Relaxed surfaces of Ni3In2Sn (P-6m2)

Miller indices refer to the conventional cell with roughly a = 5.2 Å, c = 4.3 Å. A slab's termination, or an adsorbate's site, needn't be the most stable one. Unless it was free, the lattice is the bulk crystal's, which may come from another functional.

A (0001) slab (4 In, 6 Ni and 2 Sn atoms), relaxed in RPBE with the first 6 atoms held:
12
Lattice="5.3643 0 0 -2.6821 4.6456 0 0 0 20.8942" pbc="T T F"
Sn 2.682 1.549 5.845
In 0 3.097 5.845
In 0 0 8.105
Ni 2.682 0.011 8.105
Ni 1.351 2.317 8.105
Ni 4.014 2.317 8.105
Sn 2.682 1.549 10.286
In 0 3.097 10.271
Ni 2.682 0.013 12.387
Ni 1.352 2.316 12.387
Ni 4.012 2.316 12.387
In 0 0 12.753

A (0001) slab (4 In, 6 Ni and 2 Sn atoms), relaxed in RPBE with the first 6 atoms held:
12
Lattice="5.3643 0 0 -2.6821 4.6456 0 0 0 20.8942" pbc="T T F"
In 0 0 5.632
Ni 2.682 0.017 5.997
Ni 1.356 2.314 5.997
Ni 4.008 2.314 5.997
Sn 2.682 1.549 8.105
In 0 3.097 8.105
Ni 2.682 0.02 10.269
Ni 1.359 2.313 10.269
Ni 4.006 2.313 10.269
In 0 0 10.408
In 0 3.097 12.53
Sn 2.682 1.549 12.554

A (0001) slab with H added as an adsorbate (1 H, 12 In, 18 Ni and 6 Sn atoms), relaxed in RPBE with the first 18 atoms held:
37
Lattice="0 9.2912 0 -8.0464 4.6456 0 0 0 20.8942" pbc="T T F"
Sn -2.682 1.549 5.845
In -5.364 3.097 5.845
In 0 3.097 5.845
Sn -5.364 6.194 5.845
Sn 0 6.194 5.845
In -2.682 7.743 5.845
In 0 0 8.105
Ni -4.014 2.317 8.105
Ni -1.351 2.317 8.105
In -2.682 4.646 8.105
Ni -5.364 4.656 8.105
Ni 0 4.656 8.105
Ni -6.696 6.963 8.105
Ni -4.033 6.963 8.105
Ni -1.332 6.963 8.105
In -5.364 9.291 8.105
Ni -2.682 9.302 8.105
Ni -6.715 11.609 8.105
Sn -2.682 1.549 10.271
In -5.349 3.088 10.275
In -0.015 3.088 10.275
Sn -5.364 6.194 10.285
Sn 0 6.194 10.285
In -2.682 7.76 10.275
Ni -4.007 2.313 12.434
Ni -1.357 2.313 12.434
Ni -5.351 4.652 12.377
Ni -0.014 4.652 12.377
Ni -6.707 6.953 12.377
Ni -4.036 6.977 12.377
Ni -1.329 6.977 12.377
Ni -2.682 9.31 12.434
Ni -6.704 11.599 12.377
In -8.024 4.632 12.744
In -2.682 4.672 12.744
In -5.387 9.278 12.744
H -2.682 1.549 13.213

A (0001) slab with H added as an adsorbate (1 H, 12 In, 18 Ni and 6 Sn atoms), relaxed in RPBE with the first 18 atoms held:
37
Lattice="0 9.2912 0 -8.0464 4.6456 0 0 0 20.8942" pbc="T T F"
Sn -2.682 1.549 5.845
In -5.364 3.097 5.845
In 0 3.097 5.845
Sn -5.364 6.194 5.845
Sn 0 6.194 5.845
In -2.682 7.743 5.845
In 0 0 8.105
Ni -4.014 2.317 8.105
Ni -1.351 2.317 8.105
In -2.682 4.646 8.105
Ni -5.364 4.656 8.105
Ni 0 4.656 8.105
Ni -6.696 6.963 8.105
Ni -4.033 6.963 8.105
Ni -1.332 6.963 8.105
In -5.364 9.291 8.105
Ni -2.682 9.302 8.105
Ni -6.715 11.609 8.105
Sn -2.698 1.557 10.29
In -5.364 3.097 10.263
In 0 3.097 10.268
Sn -5.364 6.176 10.29
In -2.682 7.743 10.268
Sn -8.031 10.849 10.29
Ni -4.022 2.322 12.442
Ni -1.369 2.325 12.374
Ni -5.364 4.647 12.442
Ni -6.693 6.943 12.374
Ni -4.036 6.943 12.374
Ni -1.313 6.97 12.374
Ni -8.031 9.315 12.374
Ni -2.698 9.315 12.374
Ni -6.706 11.613 12.442
In -0.026 0.015 12.756
In -2.656 4.661 12.756
In -5.364 9.261 12.756
H -5.364 3.097 13.171

A (0001) slab with Cl added as an adsorbate (1 Cl, 12 In, 18 Ni and 6 Sn atoms), relaxed in RPBE with the first 18 atoms held:
37
Lattice="0 9.2912 0 -8.0464 4.6456 0 0 0 20.8942" pbc="T T F"
Sn -2.682 1.549 5.845
In -5.364 3.097 5.845
In 0 3.097 5.845
Sn -5.364 6.194 5.845
Sn 0 6.194 5.845
In -2.682 7.743 5.845
In 0 0 8.105
Ni -4.014 2.317 8.105
Ni -1.351 2.317 8.105
In -2.682 4.646 8.105
Ni -5.364 4.656 8.105
Ni 0 4.656 8.105
Ni -6.696 6.963 8.105
Ni -4.033 6.963 8.105
Ni -1.332 6.963 8.105
In -5.364 9.291 8.105
Ni -2.682 9.302 8.105
Ni -6.715 11.609 8.105
Sn -2.682 1.549 10.318
In -5.337 3.081 10.274
In -0.027 3.08 10.274
Sn -5.365 6.193 10.268
Sn 0 6.195 10.268
In -2.681 7.775 10.274
Ni -5.342 4.666 12.365
Ni -0.021 4.666 12.363
Ni -6.698 6.939 12.364
Ni -4.051 6.977 12.363
Ni -1.312 6.977 12.364
Ni -6.712 11.585 12.365
Ni -4.048 2.337 12.466
Ni -1.316 2.337 12.466
Ni -2.682 9.262 12.466
In -7.99 4.613 12.658
In -2.682 4.709 12.658
In -5.419 9.259 12.658
Cl -2.682 1.548 14.214

A (0001) slab with Cl added as an adsorbate (1 Cl, 12 In, 18 Ni and 6 Sn atoms), relaxed in RPBE with the first 18 atoms held:
37
Lattice="0 9.2912 0 -8.0464 4.6456 0 0 0 20.8942" pbc="T T F"
Sn -2.682 1.549 5.845
In -5.364 3.097 5.845
In 0 3.097 5.845
Sn -5.364 6.194 5.845
Sn 0 6.194 5.845
In -2.682 7.743 5.845
In 0 0 8.105
Ni -4.014 2.317 8.105
Ni -1.351 2.317 8.105
In -2.682 4.646 8.105
Ni -5.364 4.656 8.105
Ni 0 4.656 8.105
Ni -6.696 6.963 8.105
Ni -4.033 6.963 8.105
Ni -1.332 6.963 8.105
In -5.364 9.291 8.105
Ni -2.682 9.302 8.105
Ni -6.715 11.609 8.105
Sn -2.705 1.561 10.296
In -5.364 3.097 10.304
In 0 3.097 10.251
Sn -5.364 6.168 10.296
In -2.682 7.743 10.251
Sn -8.024 10.853 10.296
Ni -1.354 2.342 12.367
Ni -6.716 6.948 12.367
Ni -4.013 6.948 12.367
Ni -1.328 6.988 12.367
Ni -8.023 9.293 12.367
Ni -2.705 9.293 12.367
Ni -3.985 2.301 12.473
Ni -5.364 4.69 12.473
Ni -6.744 11.592 12.473
In -0.055 0.032 12.672
In -2.627 4.677 12.672
In -5.364 9.228 12.672
Cl -5.364 3.097 14.212

A (0001) slab with Cl added as an adsorbate (1 Cl, 12 In, 18 Ni and 6 Sn atoms), relaxed in RPBE with the first 18 atoms held:
37
Lattice="0 9.2912 0 -8.0464 4.6456 0 0 0 20.8942" pbc="T T F"
In 0 0 5.632
In -2.682 4.646 5.632
In -5.364 9.291 5.632
Ni -4.008 2.314 5.997
Ni -1.356 2.314 5.997
Ni -5.364 4.663 5.997
Ni 0 4.663 5.997
Ni -6.69 6.96 5.997
Ni -4.038 6.96 5.997
Ni -1.326 6.96 5.997
Ni -2.682 9.308 5.997
Ni -6.72 11.605 5.997
Sn -2.682 1.549 8.105
In -5.364 3.097 8.105
In 0 3.097 8.105
Sn -5.364 6.194 8.105
Sn 0 6.194 8.105
In -2.682 7.743 8.105
Ni -4.014 2.323 10.263
Ni -1.341 2.295 10.282
In -2.68 4.644 10.303
Ni -5.396 4.66 10.26
Ni -4.052 6.989 10.26
Ni -1.337 6.96 10.263
Ni -8.023 9.305 10.282
Ni -2.699 9.318 10.263
Ni -6.737 11.616 10.263
Ni -6.677 6.952 10.374
In -5.371 9.301 10.413
In -0.012 9.292 10.413
In -0.215 3.221 12.531
Sn -5.039 6.006 12.541
In -2.617 7.813 12.546
In -5.392 12.296 12.546
Sn -0.027 6.24 12.558
Sn -2.735 10.84 12.558
Cl -6.779 7.011 14.459
